Relaxed surfaces of ScZr5N4 (C2/m)

Miller indices refer to the conventional cell with roughly a = 14.0 Å, b = 3.3 Å, c = 6.6 Å, beta = 104.0°. A slab's termination, or an adsorbate's site, needn't be the most stable one. Unless it was free, the lattice is the bulk crystal's, which may come from another functional.

A (11-2) slab with N added as an adsorbate (N17Sc4Zr20), relaxed in RPBE with the first 20 atoms held:
41
Lattice="7.179 0 0 3.1016 8.8284 0 0 0 22.1762" pbc="T T F"
N 5.238 8.131 6.234
N 5.036 0.793 6.288
Zr 4.46 6.096 6.32
N 2.355 6.608 6.251
N 7.909 2.267 6.351
Zr 5.831 2.849 6.44
Zr 7.454 7.478 6.364
Sc 7.17 0.009 6.473
Zr 2.816 1.392 6.461
Zr 8.73 4.466 6.524
Zr 5.074 0.766 8.621
N 2.878 1.483 8.647
N 5.824 2.929 8.633
Zr 5.263 8.136 8.613
N 0.019 0.01 8.676
Sc 7.934 2.183 8.733
N 8.676 4.413 8.667
Zr 6.494 5.112 8.726
Zr 2.336 6.647 8.687
Zr 3.629 3.621 8.763
Zr 5.836 2.99 10.899
Sc 8.694 4.436 10.945
Zr 2.931 1.485 10.965
N 7.945 2.194 11.022
N 9.447 6.599 11.023
Zr 7.299 7.295 11.032
Zr 10.229 8.775 10.97
N 3.621 3.666 11.059
N 6.576 5.12 11.053
Zr 4.386 5.832 11.057
Zr 0.812 2.105 13.179
Zr 3.57 3.658 13.215
Zr 6.616 5.25 13.229
Sc 2.329 6.608 13.216
Zr 4.937 0.534 13.346
N 8.701 4.338 13.312
Zr 5.168 8.074 13.25
N 7.103 0.006 13.376
N 2.872 1.457 13.398
N 4.437 5.789 13.382
N 7.349 7.294 13.429

A (100) slab with N added as an adsorbate (N17Sc4Zr20), relaxed in RPBE with the first 26 atoms held:
41
Lattice="6.6029 0 0 0 6.6304 0 0 0 26.3125" pbc="T T F"
N 0 3.2 6.217
N 3.301 3.2 6.217
Zr 1.651 1.65 6.365
Zr 4.952 1.65 6.365
Zr 1.651 4.751 6.38
Zr 4.952 4.751 6.38
N 1.651 1.561 8.481
N 4.952 1.561 8.481
N 1.651 4.831 8.524
N 4.952 4.831 8.524
Zr 0 6.512 8.536
Zr 3.301 6.512 8.536
Sc 0 3.205 8.554
Sc 3.301 3.205 8.554
Zr 1.651 1.633 10.726
Zr 4.952 1.633 10.726
N 0 3.193 10.795
N 3.301 3.193 10.795
Zr 1.651 4.742 10.759
Zr 4.952 4.742 10.759
N 1.651 1.496 13.017
N 4.952 1.496 13.017
Zr 0 3.056 13.087
Zr 3.301 3.056 13.087
Zr 0 6.577 13.053
Zr 3.301 6.577 13.053
Sc 1.651 1.484 15.286
Sc 4.952 1.485 15.255
N 3.313 3.13 15.346
N 6.591 3.13 15.347
Zr 1.651 4.812 15.252
Zr 4.952 4.808 15.309
N 3.315 6.486 15.31
N 6.589 6.486 15.311
Zr 3.361 6.521 17.446
Zr 6.543 6.521 17.447
Zr 3.361 3.089 17.459
Zr 6.543 3.089 17.459
N 1.651 1.492 17.641
N 4.952 1.489 17.562
N 4.952 4.808 17.645
